Relaxed point defects in MgZn2O3 (Cmc21)

Each is one defect in a periodic cell, named by the atoms that it adds and removes. Nearby atoms may have rearranged, and its site needn't be the most stable one. Unless it was free, the lattice is the bulk crystal's, which may come from another functional.

O in place of one Zn atom (Mg12O37Zn23, charge -2), loosely relaxed in r2SCAN:
72
Lattice="-9.7321 0 0 -4.866 -8.4289 0 0 0 10.3637" pbc="T T T"
Mg -9.815 -6.561 0.027
Zn -11.374 -3.8 0.005
Zn -8.11 -3.777 0.037
Mg -4.817 -3.768 0.016
Zn -6.666 -6.432 0.103
O -9.705 -6.519 1.997
O -6.485 -6.514 2.049
O -11.303 -3.718 2.012
O -8.104 -3.745 2.029
O -4.855 -3.699 1.991
O -6.459 -0.953 1.993
O -9.712 -0.903 1.972
O -3.224 -0.914 1.992
O -12.963 -6.527 2.373
Zn -11.352 -7.487 2.545
Zn -8.111 -7.483 2.619
Mg -4.848 -7.467 2.58
Mg -9.722 -4.671 2.62
Zn -3.217 -4.656 2.568
Zn -6.451 -4.633 2.642
Zn -8.098 -1.843 2.592
Mg -4.835 -1.843 2.59
Zn -1.595 -1.845 2.589
O -11.27 -7.508 4.577
O -8.098 -7.471 4.6
O -4.894 -7.522 4.564
O -9.7 -4.687 4.581
O -6.447 -4.647 4.617
O -3.222 -4.593 4.595
O -8.099 -1.86 4.582
O -4.824 -1.864 4.562
O -1.585 -1.845 4.584
Zn -12.946 -6.537 5.011
Mg -9.713 -6.549 5.213
Zn -6.458 -6.542 5.207
Zn -11.324 -3.725 5.216
Zn -8.089 -3.73 5.215
Mg -4.83 -3.713 5.214
Mg -9.708 -0.924 5.205
Zn -6.455 -0.923 5.199
Zn -3.211 -0.92 5.221
O -12.954 -6.513 7.014
O -9.699 -6.51 7.156
O -6.443 -6.523 7.168
O -11.295 -3.71 7.179
O -8.106 -3.738 7.19
O -4.852 -3.682 7.161
O -9.701 -0.903 7.153
O -6.454 -0.946 7.162
O -3.22 -0.912 7.207
Zn -11.402 -7.444 7.805
Zn -8.08 -7.443 7.826
Mg -4.772 -7.445 7.809
Mg -9.717 -4.671 7.813
Zn -6.448 -4.65 7.777
Zn -3.213 -4.705 7.805
Zn -8.087 -1.838 7.798
Mg -4.841 -1.837 7.841
Zn -1.576 -1.841 7.845
O -5.59 -7.743 9.598
O -13.766 -7.628 9.673
O -11.186 -7.603 9.673
O -3.236 -4.526 9.69
O -8.194 -7.464 9.8
O -9.705 -4.71 9.774
O -6.462 -4.643 9.769
O -8.088 -1.961 9.769
O -4.838 -1.898 9.796
O -1.561 -1.908 9.815
Zn -6.504 -0.916 10.341
Zn -3.198 -0.934 10.339
Mg -9.652 -0.934 10.357

O in place of one Zn atom (Mg12O37Zn23, charge +1, atomic moments summing to 0.9 μB), loosely relaxed in r2SCAN:
72
Lattice="-9.7321 0 0 -4.866 -8.4289 0 0 0 10.3637" pbc="T T T"
Zn -6.585 -6.455 0.088
Mg -9.663 -1.022 0.096
O -13.273 -6.699 0.251
O -13.183 -6.667 1.732
O -6.55 -6.561 2.03
O -9.783 -6.542 1.952
O -11.353 -3.773 1.965
O -8.126 -3.759 1.982
O -4.898 -3.755 1.964
O -9.755 -0.973 2.027
O -6.514 -0.981 1.973
O -3.274 -0.95 1.986
Zn -11.325 -7.566 2.53
Zn -3.264 -4.616 2.532
Mg -5.027 -7.577 2.646
Zn -8.18 -7.511 2.616
Mg -9.737 -4.685 2.592
Zn -6.515 -4.679 2.638
Zn -8.127 -1.904 2.649
Mg -4.885 -1.887 2.588
Zn -1.662 -1.898 2.615
O -11.374 -7.491 4.49
O -3.252 -4.715 4.49
O -4.863 -1.898 4.549
O -8.126 -7.495 4.591
O -4.868 -7.517 4.577
O -9.73 -4.708 4.552
O -6.476 -4.7 4.608
O -8.134 -1.875 4.618
O -1.611 -1.875 4.593
Zn -12.978 -6.568 5.177
Mg -9.754 -6.568 5.169
Zn -6.496 -6.573 5.228
Zn -11.352 -3.768 5.161
Zn -8.115 -3.765 5.195
Mg -4.853 -3.762 5.169
Zn -3.249 -0.951 5.197
Zn -6.483 -0.947 5.166
Mg -9.739 -0.943 5.251
O -9.719 -6.524 7.131
O -11.318 -3.716 7.137
O -4.846 -3.725 7.128
O -6.462 -0.928 7.139
O -6.425 -6.564 7.228
O -12.945 -6.524 7.154
O -8.108 -3.737 7.174
O -9.705 -0.852 7.236
O -3.243 -0.922 7.178
Zn -6.471 -4.654 7.749
Zn -11.336 -7.479 7.771
Zn -8.106 -7.471 7.766
Mg -4.787 -7.427 7.835
Mg -9.721 -4.667 7.767
Zn -3.214 -4.651 7.766
Zn -8.082 -1.862 7.767
Mg -4.852 -1.864 7.776
Zn -1.611 -1.845 7.776
O -11.15 -7.612 9.673
O -9.696 -4.68 9.738
O -6.454 -4.672 9.743
O -3.203 -4.438 9.672
O -4.838 -1.894 9.746
O -8.068 -7.475 9.764
O -8.089 -1.874 9.754
O -1.558 -1.802 9.766
O -4.744 -7.427 10.066
Mg -9.711 -6.536 10.348
Zn -11.301 -3.715 10.335
Zn -6.461 -0.961 10.344
Zn -8.083 -3.739 10.357
Mg -4.862 -3.744 10.362
Zn -3.233 -0.937 10.356

O in place of one Zn atom (Mg12O37Zn23, charge -1, atomic moments summing to 0.9 μB), loosely relaxed in r2SCAN:
72
Lattice="-9.7321 0 0 -4.866 -8.4289 0 0 0 10.3637" pbc="T T T"
Mg -9.791 -6.548 0.032
Zn -11.373 -3.787 0.006
Zn -8.109 -3.777 0.038
Mg -4.835 -3.749 0.028
Zn -6.68 -6.425 0.126
Mg -9.663 -1.01 0.052
O -9.708 -6.519 1.993
O -6.482 -6.526 2.049
O -11.312 -3.716 1.997
O -8.103 -3.745 2.021
O -4.862 -3.693 1.994
O -9.712 -0.909 1.998
O -6.461 -0.938 1.989
O -3.232 -0.91 1.987
O -12.984 -6.531 2.296
Zn -11.365 -7.469 2.556
Zn -8.12 -7.483 2.634
Mg -4.853 -7.473 2.619
Mg -9.726 -4.666 2.62
Zn -3.226 -4.662 2.567
Zn -6.452 -4.635 2.648
Zn -8.083 -1.851 2.608
Mg -4.841 -1.838 2.602
Zn -1.613 -1.848 2.6
O -11.278 -7.503 4.58
O -8.1 -7.47 4.609
O -4.886 -7.523 4.596
O -9.704 -4.683 4.582
O -6.449 -4.653 4.62
O -3.226 -4.603 4.589
O -8.093 -1.861 4.591
O -4.829 -1.861 4.569
O -1.591 -1.848 4.586
Zn -12.942 -6.535 5.017
Mg -9.717 -6.544 5.209
Zn -6.464 -6.541 5.208
Zn -11.329 -3.728 5.209
Zn -8.09 -3.734 5.212
Mg -4.832 -3.714 5.211
Mg -9.709 -0.939 5.205
Zn -6.454 -0.921 5.203
Zn -3.214 -0.921 5.219
O -12.949 -6.508 7.029
O -9.712 -6.511 7.163
O -6.449 -6.529 7.182
O -11.306 -3.715 7.179
O -8.104 -3.742 7.191
O -4.854 -3.691 7.163
O -9.701 -0.905 7.164
O -6.459 -0.93 7.176
O -3.227 -0.91 7.207
Mg -4.783 -7.445 7.729
Zn -11.391 -7.439 7.78
Zn -8.093 -7.447 7.797
Mg -9.719 -4.664 7.804
Zn -6.453 -4.651 7.773
Zn -3.217 -4.693 7.791
Zn -8.084 -1.853 7.784
Mg -4.845 -1.842 7.824
Zn -1.589 -1.847 7.813
O -13.691 -7.709 9.637
O -5.437 -7.696 9.639
O -11.196 -7.592 9.673
O -3.244 -4.509 9.689
O -8.16 -7.461 9.785
O -9.713 -4.701 9.769
O -6.459 -4.657 9.772
O -8.083 -1.95 9.766
O -4.847 -1.881 9.785
O -1.573 -1.881 9.795
Zn -6.494 -0.92 10.358
Zn -3.213 -0.93 10.351

Mg in place of one O atom (Mg13O35Zn24, charge +2), relaxed in r2SCAN:
72
Lattice="-9.7321 0 0 -4.866 -8.4289 0 0 0 10.3637" pbc="T T T"
Mg -9.726 -6.558 0.033
Zn -11.353 -3.768 0.044
Zn -8.106 -3.767 0.043
Mg -9.729 -0.976 0.042
Zn -6.434 -0.867 0.056
Zn -3.286 -0.87 0.059
Mg -4.862 -7.298 1.79
O -12.893 -6.454 1.846
O -6.565 -6.455 1.851
O -4.865 -3.659 1.917
O -9.729 -6.535 2.009
O -11.342 -3.738 2.034
O -8.117 -3.739 2.033
O -6.483 -0.88 2.042
O -3.245 -0.879 2.045
O -9.73 -0.803 2.179
Zn -11.381 -7.422 2.642
Zn -8.08 -7.421 2.646
Mg -9.729 -4.679 2.603
Zn -6.433 -4.648 2.562
Zn -3.296 -4.648 2.556
Zn -8.032 -1.898 2.57
Zn -1.697 -1.895 2.572
Mg -4.863 -1.813 2.614
Mg -9.726 -0.51 4.219
O -6.382 -4.732 4.546
O -3.345 -4.735 4.542
O -11.449 -7.441 4.621
O -8.009 -7.436 4.625
O -9.731 -4.646 4.585
O -4.863 -1.824 4.581
O -8.285 -1.85 4.653
O -1.445 -1.844 4.656
Zn -11.486 -3.882 5.039
Zn -7.976 -3.888 5.048
Zn -13.254 -6.659 5.15
Zn -6.196 -6.659 5.153
Mg -9.73 -6.561 5.163
Mg -4.863 -3.69 5.18
Zn -6.54 -0.913 5.19
Zn -3.186 -0.908 5.191
Mg -9.727 -2.361 6.104
O -9.731 -6.485 7.118
O -11.222 -3.574 7.054
O -8.238 -3.574 7.06
O -4.864 -3.646 7.132
O -13.008 -6.501 7.175
O -6.45 -6.5 7.177
O -6.479 -0.899 7.162
O -3.252 -0.896 7.164
O -9.732 -0.958 7.457
Zn -11.349 -7.433 7.701
Zn -8.111 -7.431 7.703
Zn -6.514 -4.59 7.66
Zn -3.214 -4.592 7.658
Mg -9.73 -4.677 7.814
Mg -4.864 -1.794 7.78
Mg -4.863 -7.459 7.865
Zn -7.973 -1.766 8.002
Zn -1.759 -1.766 8.002
O -6.493 -4.581 9.649
O -3.233 -4.582 9.646
O -11.304 -7.475 9.698
O -8.146 -7.476 9.701
O -4.86 -1.822 9.746
O -9.729 -4.687 9.772
O -8.08 -1.856 9.934
O -1.642 -1.858 9.933
O -4.861 -7.465 9.977
Zn -12.84 -6.436 10.206
Zn -6.612 -6.432 10.211
Mg -4.863 -3.691 10.302

Mg in place of one O atom (Mg13O35Zn24, charge +4), relaxed in r2SCAN:
72
Lattice="-9.7321 0 0 -4.866 -8.4289 0 0 0 10.3637" pbc="T T T"
Mg -9.731 -6.546 0.044
Zn -11.34 -3.778 0.035
Zn -8.121 -3.778 0.03
Zn -6.416 -0.895 0.039
Zn -3.3 -0.894 0.044
Mg -4.866 -7.344 1.657
O -12.93 -6.498 1.909
O -6.533 -6.495 1.91
O -4.865 -3.668 1.931
O -9.732 -6.533 2.013
O -11.345 -3.763 2.034
O -8.117 -3.761 2.028
O -6.457 -0.89 2.022
O -3.266 -0.889 2.027
O -9.732 -0.822 2.137
Zn -7.987 -1.917 2.449
Zn -6.429 -4.66 2.519
Zn -3.303 -4.664 2.52
Zn -1.741 -1.919 2.471
Zn -11.366 -7.446 2.576
Zn -8.098 -7.445 2.578
Mg -9.728 -4.686 2.594
Mg -4.86 -1.831 2.619
Mg -9.723 -0.711 4.077
O -6.393 -4.712 4.529
O -3.325 -4.713 4.531
O -11.411 -7.503 4.574
O -8.044 -7.495 4.575
O -9.724 -4.663 4.577
O -8.267 -1.824 4.638
O -4.854 -1.849 4.583
O -1.451 -1.824 4.642
Zn -11.451 -3.806 4.986
Zn -7.997 -3.802 4.987
Mg -9.729 -6.589 5.121
Mg -4.86 -3.702 5.188
Zn -6.509 -0.961 5.203
Zn -3.204 -0.953 5.205
Zn -12.672 -6.369 5.388
Zn -6.776 -6.366 5.387
Mg -9.734 -2.344 6.151
O -11.231 -3.565 7.031
O -8.231 -3.564 7.03
O -9.734 -6.493 7.078
O -4.865 -3.664 7.132
O -12.994 -6.487 7.246
O -6.472 -6.486 7.247
O -6.474 -0.887 7.162
O -3.256 -0.885 7.162
O -9.732 -0.913 7.448
Zn -6.523 -4.522 7.732
Zn -3.206 -4.523 7.732
Zn -11.297 -7.459 7.781
Zn -8.171 -7.459 7.783
Mg -9.731 -4.678 7.785
Mg -4.864 -1.806 7.772
Mg -4.867 -7.436 7.925
Zn -7.966 -1.754 7.998
Zn -1.768 -1.754 8
O -11.304 -7.482 9.738
O -8.156 -7.481 9.74
O -9.73 -4.694 9.744
O -6.491 -4.596 9.689
O -3.236 -4.597 9.689
O -4.858 -1.841 9.726
O -8.071 -1.871 9.924
O -1.651 -1.873 9.922
O -4.863 -7.467 9.977
Zn -12.825 -6.436 10.242
Zn -6.635 -6.433 10.243
Mg -4.864 -3.693 10.321
Mg -9.729 -1 10.334

Mg in place of one O atom (Mg13O35Zn24, charge +3, atomic moments summing to 0.5 μB), loosely relaxed in r2SCAN:
72
Lattice="-9.7321 0 0 -4.866 -8.4289 0 0 0 10.3637" pbc="T T T"
Mg -9.729 -6.554 0.028
Zn -11.345 -3.768 0.041
Zn -8.114 -3.77 0.041
Mg -9.728 -0.995 0.049
Zn -6.434 -0.883 0.045
Zn -3.286 -0.887 0.049
Mg -4.862 -7.319 1.729
O -12.906 -6.474 1.875
O -6.552 -6.476 1.88
O -4.865 -3.663 1.922
O -9.731 -6.528 2
O -11.344 -3.743 2.034
O -8.115 -3.744 2.034
O -6.475 -0.891 2.028
O -3.252 -0.891 2.031
O -9.729 -0.805 2.186
Zn -6.43 -4.653 2.53
Zn -3.299 -4.654 2.529
Zn -11.364 -7.441 2.595
Zn -8.097 -7.44 2.596
Mg -9.729 -4.678 2.595
Zn -8.013 -1.904 2.551
Zn -1.712 -1.902 2.553
Mg -4.863 -1.821 2.612
Mg -9.727 -0.557 4.193
O -6.384 -4.724 4.532
O -3.336 -4.723 4.532
O -11.419 -7.472 4.586
O -8.041 -7.467 4.588
O -9.726 -4.65 4.58
O -8.278 -1.836 4.647
O -4.862 -1.839 4.58
O -1.449 -1.831 4.647
Zn -7.985 -3.856 5.024
Zn -11.467 -3.849 5.014
Mg -9.731 -6.568 5.147
Mg -4.861 -3.695 5.185
Zn -6.526 -0.934 5.196
Zn -3.198 -0.931 5.194
Zn -12.975 -6.531 5.258
Zn -6.485 -6.531 5.262
Mg -9.729 -2.358 6.105
O -11.225 -3.571 7.038
O -8.236 -3.57 7.044
O -9.731 -6.488 7.101
O -4.865 -3.661 7.135
O -13.008 -6.492 7.206
O -6.454 -6.494 7.21
O -6.477 -0.894 7.161
O -3.253 -0.892 7.16
O -9.73 -0.934 7.423
Zn -11.328 -7.443 7.731
Zn -8.137 -7.444 7.734
Zn -6.525 -4.558 7.707
Zn -3.205 -4.558 7.705
Mg -9.731 -4.678 7.802
Mg -4.864 -1.801 7.778
Mg -4.863 -7.456 7.904
Zn -7.978 -1.754 7.997
Zn -1.752 -1.754 7.994
O -11.305 -7.48 9.707
O -8.149 -7.481 9.711
O -6.493 -4.592 9.677
O -3.233 -4.591 9.675
O -4.86 -1.83 9.738
O -9.729 -4.689 9.759
O -8.084 -1.863 9.924
O -1.638 -1.863 9.92
O -4.862 -7.473 9.988
Zn -12.832 -6.44 10.224
Zn -6.624 -6.44 10.228
Mg -4.863 -3.69 10.311

Zn in place of one O atom (Mg12O35Zn25, charge +2), relaxed in r2SCAN:
72
Lattice="-9.7321 0 0 -4.866 -8.4289 0 0 0 10.3637" pbc="T T T"
Zn -12.94 -6.519 0.047
Zn -6.458 -6.533 0.023
Mg -9.711 -0.895 0.041
Zn -3.212 -0.905 0.002
O -9.901 -6.453 1.865
O -11.382 -3.907 1.893
O -8.107 -3.724 1.976
O -4.823 -3.717 1.968
O -6.463 -0.868 1.976
O -6.403 -6.655 2.073
O -9.797 -0.788 2.058
O -3.128 -0.846 2.064
Zn -8.349 -7.336 2.374
Zn -4.356 -7.189 2.351
Zn -1.636 -2.125 2.419
Zn -11.508 -7.409 2.528
Zn -3.281 -4.821 2.529
Zn -6.46 -4.666 2.579
Mg -9.716 -4.646 2.586
Zn -8.093 -1.828 2.585
Mg -4.832 -1.824 2.58
Mg -6.36 -8.315 3.366
O -7.967 -7.491 4.424
O -1.545 -1.697 4.442
O -4.886 -7.512 4.466
O -11.311 -7.444 4.503
O -9.7 -4.667 4.545
O -3.215 -4.647 4.507
O -4.818 -1.845 4.544
O -6.435 -4.633 4.553
O -8.059 -1.844 4.555
Mg -9.658 -6.557 5.133
Zn -11.325 -3.689 5.128
Zn -12.941 -6.526 5.152
Zn -8.067 -3.713 5.166
Mg -4.825 -3.703 5.166
Zn -6.442 -0.897 5.159
Zn -3.26 -0.941 5.249
Zn -6.429 -6.413 5.286
Mg -9.599 -0.941 5.275
O -12.982 -6.526 7.111
O -9.691 -6.523 7.106
O -11.332 -3.678 7.105
O -8.076 -3.699 7.145
O -4.845 -3.68 7.138
O -6.444 -0.904 7.143
O -6.447 -6.523 7.211
O -9.694 -0.874 7.206
O -3.217 -0.89 7.189
Zn -11.344 -7.452 7.712
Mg -9.704 -4.633 7.69
Zn -3.23 -4.644 7.717
Zn -8.088 -7.442 7.811
Mg -4.824 -7.442 7.832
Zn -6.458 -4.617 7.796
Zn -8.057 -1.836 7.803
Mg -4.841 -1.828 7.794
Zn -1.584 -1.825 7.805
O -11.374 -7.454 9.713
O -3.248 -4.689 9.72
O -9.699 -4.65 9.658
O -4.825 -7.462 9.805
O -8.113 -7.446 9.818
O -6.454 -4.669 9.787
O -4.824 -1.85 9.776
O -8.106 -1.829 9.792
O -1.585 -1.848 9.809
Zn -11.333 -3.768 10.243
Mg -9.772 -6.496 10.251
Zn -8.092 -3.723 10.334
Zn -6.462 -0.901 10.342
Mg -4.84 -3.726 10.355

Zn in place of one O atom (Mg12O35Zn25, charge +4), relaxed in r2SCAN:
72
Lattice="-9.7321 0 0 -4.866 -8.4289 0 0 0 10.3637" pbc="T T T"
Mg -4.867 -3.714 0.038
Zn -6.487 -0.978 0.037
Zn -3.235 -0.981 0.038
Mg -9.729 -6.59 0.064
Mg -4.866 -7.652 1.647
O -9.728 -1.069 1.866
O -9.732 -6.568 2.036
O -4.867 -3.754 2.045
O -11.238 -3.709 1.954
O -8.22 -3.709 1.956
O -6.496 -0.924 2.017
O -3.23 -0.926 2.017
O -13.128 -6.511 2.167
O -6.342 -6.51 2.154
Zn -6.632 -4.521 2.408
Zn -3.1 -4.517 2.388
Zn -11.381 -7.495 2.606
Zn -8.08 -7.495 2.603
Mg -9.729 -4.711 2.625
Zn -8.108 -1.846 2.597
Mg -4.863 -1.827 2.62
Zn -1.617 -1.844 2.598
Zn -4.855 -5.802 3.489
O -6.322 -4.825 4.535
O -3.386 -4.81 4.535
O -11.396 -7.52 4.594
O -8.068 -7.52 4.59
O -9.725 -4.762 4.589
O -8.088 -1.952 4.58
O -4.865 -1.884 4.578
O -1.632 -1.943 4.58
Mg -9.73 -6.649 5.172
Zn -11.368 -3.822 5.154
Zn -8.09 -3.827 5.157
Zn -6.48 -0.977 5.218
Zn -3.246 -0.978 5.216
Mg -4.859 -3.671 5.301
Mg -9.725 -1.35 5.358
Zn -12.604 -6.415 5.51
Zn -6.852 -6.425 5.505
O -9.732 -6.601 7.135
O -11.368 -3.817 7.114
O -8.092 -3.816 7.115
O -4.866 -3.721 7.234
O -9.728 -0.946 7.226
O -6.471 -0.948 7.178
O -3.258 -0.95 7.176
O -13.004 -6.577 7.334
O -6.458 -6.58 7.331
Mg -9.729 -4.735 7.742
Zn -8.049 -1.935 7.756
Zn -1.679 -1.933 7.752
Mg -4.864 -1.849 7.845
Zn -11.3 -7.55 7.86
Zn -8.164 -7.553 7.858
Mg -4.864 -7.549 7.939
Zn -6.472 -4.639 7.87
Zn -3.258 -4.636 7.873
O -9.728 -4.764 9.709
O -8.056 -1.935 9.709
O -1.664 -1.933 9.705
O -11.34 -7.516 9.832
O -8.118 -7.519 9.829
O -6.47 -4.67 9.849
O -4.861 -1.879 9.8
O -3.257 -4.666 9.854
O -4.86 -7.572 9.991
Mg -9.727 -1.176 10.243
Zn -12.882 -6.513 10.292
Zn -6.578 -6.514 10.294
Zn -11.288 -3.774 10.325
Zn -8.168 -3.776 10.327

Zn in place of one O atom (Mg12O35Zn25, charge -2), loosely relaxed in r2SCAN:
72
Lattice="-9.7321 0 0 -4.866 -8.4289 0 0 0 10.3637" pbc="T T T"
Mg -9.782 -6.623 0.03
Zn -6.425 -6.585 0.001
Zn -11.415 -3.789 0.032
Zn -8.128 -3.775 0.033
Zn -3.243 -0.95 0.008
Mg -9.72 -0.909 0.044
Zn -6.477 -0.942 0.017
Mg -4.843 -3.796 0.055
Zn -12.726 -6.299 1.495
O -9.703 -6.563 2.016
O -6.447 -6.552 2
O -11.436 -3.772 2.04
O -8.186 -3.763 2.011
O -4.932 -3.651 2.009
O -6.446 -1.028 1.999
O -3.226 -0.927 1.996
O -9.737 -0.846 2.023
Zn -8.065 -7.49 2.582
Mg -9.798 -4.689 2.596
Zn -6.513 -4.651 2.589
Zn -8.12 -1.876 2.572
Zn -1.614 -1.882 2.583
Mg -4.818 -1.849 2.614
Zn -11.261 -7.634 2.705
Mg -4.889 -7.439 2.767
Zn -3.464 -4.641 2.938
O -8.1 -7.496 4.565
O -9.743 -4.684 4.551
O -6.506 -4.652 4.59
O -8.145 -1.886 4.556
O -4.842 -1.869 4.566
O -1.613 -1.843 4.568
O -11.306 -7.497 4.692
O -4.884 -7.519 4.722
O -3.283 -4.533 4.905
Zn -12.962 -6.495 5.161
Mg -9.675 -6.527 5.157
Zn -6.527 -6.514 5.209
Zn -11.289 -3.686 5.244
Zn -8.14 -3.743 5.221
Mg -9.732 -0.978 5.197
Zn -6.505 -0.995 5.15
Zn -3.234 -0.93 5.227
Mg -4.969 -3.673 5.285
O -9.656 -6.486 7.093
O -6.494 -1.057 7.108
O -9.746 -0.981 7.137
O -12.98 -6.584 7.242
O -6.528 -6.53 7.173
O -8.151 -3.762 7.205
O -11.301 -3.725 7.217
O -4.945 -3.695 7.218
O -3.264 -0.938 7.217
Zn -11.241 -7.569 7.482
Mg -4.936 -7.532 7.616
Zn -3.267 -4.61 7.666
Zn -8.125 -7.482 7.843
Mg -9.741 -4.691 7.846
Zn -6.524 -4.678 7.847
Zn -8.127 -1.884 7.82
Mg -4.88 -1.856 7.856
Zn -1.627 -1.865 7.857
O -11.085 -7.695 9.415
O -4.943 -7.589 9.56
Zn -12.856 -6.755 9.647
O -3.271 -4.668 9.652
O -8.102 -7.482 9.82
O -9.76 -4.741 9.808
O -6.483 -4.69 9.822
O -8.135 -1.886 9.803
O -4.843 -1.939 9.799
O -1.587 -1.889 9.836

Zn in place of one O atom (Mg12O35Zn25, charge +3, atomic moments summing to 0.6 μB), relaxed in r2SCAN:
72
Lattice="-9.7321 0 0 -4.866 -8.4289 0 0 0 10.3637" pbc="T T T"
Zn -6.473 -6.518 0.016
Mg -9.709 -0.904 0.034
Zn -3.211 -0.904 0.004
O -9.894 -6.459 1.868
O -11.384 -3.909 1.889
O -8.123 -3.73 1.968
O -4.857 -3.712 1.951
O -6.477 -0.897 1.964
O -6.389 -6.643 2.07
O -9.784 -0.783 2.053
O -3.118 -0.846 2.069
Zn -8.322 -7.329 2.362
Zn -4.422 -7.227 2.369
Zn -1.606 -2.117 2.396
Zn -11.331 -7.527 2.619
Mg -9.721 -4.651 2.59
Zn -6.492 -4.657 2.585
Zn -3.301 -4.608 2.62
Zn -8.104 -1.852 2.59
Mg -4.826 -1.82 2.573
Mg -6.385 -8.331 3.39
O -7.966 -7.49 4.422
O -4.869 -7.507 4.442
O -1.542 -1.704 4.43
O -11.31 -7.452 4.545
O -9.706 -4.67 4.544
O -3.219 -4.644 4.549
O -4.815 -1.848 4.535
O -6.434 -4.63 4.55
O -8.05 -1.849 4.55
Zn -12.945 -6.53 5.173
Mg -9.64 -6.55 5.152
Zn -11.301 -3.674 5.151
Zn -8.073 -3.719 5.168
Mg -4.846 -3.694 5.199
Zn -6.437 -0.931 5.19
Zn -6.437 -6.407 5.28
Mg -9.593 -0.953 5.267
Zn -3.262 -0.946 5.257
O -12.988 -6.529 7.137
O -9.688 -6.52 7.117
O -11.33 -3.674 7.116
O -8.081 -3.7 7.14
O -6.456 -6.524 7.2
O -4.852 -3.677 7.16
O -9.699 -0.881 7.194
O -6.445 -0.909 7.158
O -3.218 -0.888 7.191
Zn -11.328 -7.456 7.692
Mg -9.702 -4.631 7.698
Zn -3.228 -4.627 7.696
Mg -4.852 -7.458 7.806
Zn -8.09 -7.443 7.821
Zn -6.471 -4.621 7.792
Zn -8.067 -1.843 7.801
Mg -4.837 -1.824 7.81
Zn -1.587 -1.821 7.81
O -11.351 -7.472 9.712
O -9.707 -4.652 9.663
O -3.25 -4.659 9.719
O -4.842 -7.467 9.802
O -8.109 -7.446 9.829
O -6.464 -4.666 9.78
O -8.108 -1.83 9.787
O -4.821 -1.844 9.788
O -1.586 -1.842 9.814
Zn -12.944 -6.52 10.122
Mg -9.764 -6.494 10.25
Zn -11.325 -3.754 10.234
Zn -8.103 -3.722 10.328
Mg -4.858 -3.72 10.337
Zn -6.464 -0.919 10.327

One O vacancy (Mg24O71Zn48, charge +2), relaxed in r2SCAN:
143
Lattice="9.7321 5.6193 5.1819 -9.7321 5.6193 5.1819 0 -11.2385 5.1819" pbc="T T T"
O 0.002 -0.944 1.951
O -1.639 1.894 1.958
Mg -0.006 -4.668 2.593
Zn -1.65 -1.923 2.58
Zn 1.614 -1.896 2.606
Zn -3.308 0.944 2.572
Zn 3.623 0.731 2.73
Mg -0.332 0.756 2.716
O -0.003 -4.693 4.562
O -1.591 -1.853 4.558
O 1.61 -1.866 4.582
O -3.228 0.939 4.553
O 0.006 0.914 4.58
O 3.245 0.943 4.582
O -4.853 3.712 4.562
O -1.602 3.737 4.583
O 1.609 3.733 4.577
O 4.858 3.717 4.572
Zn -6.476 4.642 5.146
Mg -0.017 -6.549 5.169
Zn 1.618 -3.756 5.175
Zn -1.627 -3.738 5.167
Mg 0.009 -0.958 5.24
Zn 3.238 -0.974 5.22
Zn -3.232 -0.942 5.174
Mg -4.858 1.845 5.175
Zn -1.64 1.881 5.232
Zn 1.611 1.86 5.225
Mg 4.871 1.879 5.24
Zn -3.242 4.676 5.173
Mg -0.015 4.675 5.23
Zn 3.274 4.675 5.229
Zn 6.488 4.673 5.174
O -0.013 -6.524 7.145
O 3.281 -6.547 7.143
O -1.631 -3.723 7.15
O 4.873 -3.705 7.147
O -4.854 1.865 7.138
O -4.847 7.523 7.139
O 4.839 7.512 7.144
O -3.253 -6.555 7.166
O 1.607 -3.757 7.164
O -4.857 -3.722 7.16
O -6.468 -0.933 7.17
O -3.246 -0.934 7.154
O 0.008 -0.908 7.191
O 3.25 -0.925 7.184
O 6.469 -0.93 7.155
O -8.118 1.871 7.165
O -1.6 1.874 7.193
O 1.608 1.873 7.183
O 4.852 1.897 7.189
O 8.107 1.851 7.153
O -6.481 4.662 7.152
O -3.266 4.684 7.162
O 0.003 4.696 7.182
O 3.244 4.667 7.189
O 6.484 4.684 7.165
O -1.591 7.487 7.154
O 1.609 7.479 7.156
Zn -6.436 -4.712 7.718
Zn -8.113 -1.809 7.719
Mg -4.863 -7.492 7.772
Zn -1.646 -7.476 7.791
Mg 4.883 -7.478 7.794
Zn -3.239 -4.675 7.767
Zn 6.477 -4.677 7.765
Mg -0.037 -4.624 7.77
Zn 3.271 -4.617 7.762
Mg -4.853 -1.859 7.767
Zn -1.627 -1.854 7.778
Zn 1.625 -1.874 7.785
Mg 4.87 -1.851 7.787
Zn 8.094 -1.859 7.759
Zn -6.483 0.946 7.764
Zn -3.236 0.93 7.774
Mg 0.005 0.947 7.832
Zn 3.236 0.948 7.817
Zn 6.477 0.934 7.778
Mg -4.843 3.698 7.76
Zn 1.614 3.746 7.82
Zn -1.63 3.758 7.785
Mg 4.868 3.758 7.803
Zn -3.177 6.553 7.77
Mg 0.01 6.561 7.792
Zn 3.228 6.557 7.774
Zn 1.635 -7.049 7.913
O 0.005 -4.728 9.73
O 3.246 -4.712 9.74
O -4.856 -1.893 9.738
O 4.864 -1.898 9.749
O -4.882 3.736 9.723
O -3.282 6.563 9.745
O -6.456 -4.696 9.767
O -3.243 -4.69 9.754
O 6.463 -4.691 9.753
Zn -8.101 -3.75 9.843
O -8.118 -1.852 9.768
O -1.61 -1.882 9.759
O 1.616 -1.891 9.762
O 8.116 -1.869 9.751
O -6.477 0.949 9.754
O -3.258 0.938 9.755
O 0.006 0.916 9.802
O 3.242 0.94 9.804
O 6.481 0.939 9.759
O 1.607 3.732 9.805
O 4.876 3.731 9.762
O -1.628 3.753 9.763
O -0.006 6.536 9.753
O 3.255 6.551 9.754
O -1.621 9.359 9.753
O 1.618 9.359 9.753
Mg -4.84 -3.747 10.347
Zn 8.074 -3.74 10.327
Zn -6.455 -0.924 10.319
Mg 0 10.269 10.346
Zn -1.609 -3.758 10.352
Zn 1.618 -3.767 10.358
Mg 4.85 -3.758 10.362
Mg 0.004 -0.963 10.374
Zn 3.243 -0.955 10.358
Zn -3.231 -0.937 10.359
Zn 6.479 -0.939 10.357
Mg -4.862 1.875 10.366
Zn -1.633 1.874 10.359
Zn 1.619 1.863 10.428
Mg 4.873 1.868 10.372
Zn -3.258 4.681 10.356
Mg -0.014 4.677 10.374
Zn 3.25 4.677 10.358
Zn -1.632 7.478 10.352
Zn 1.622 7.475 10.358
O -3.254 -0.938 12.347
O -0.002 -0.94 12.341
O -1.634 1.882 12.348
O -0.013 4.711 12.343
O 3.253 -0.956 12.351
O 1.607 1.867 12.461
Zn -1.627 -1.878 12.949
Zn 1.62 -1.888 12.942
Mg -0.056 0.913 12.914
O -0.013 0.909 14.926
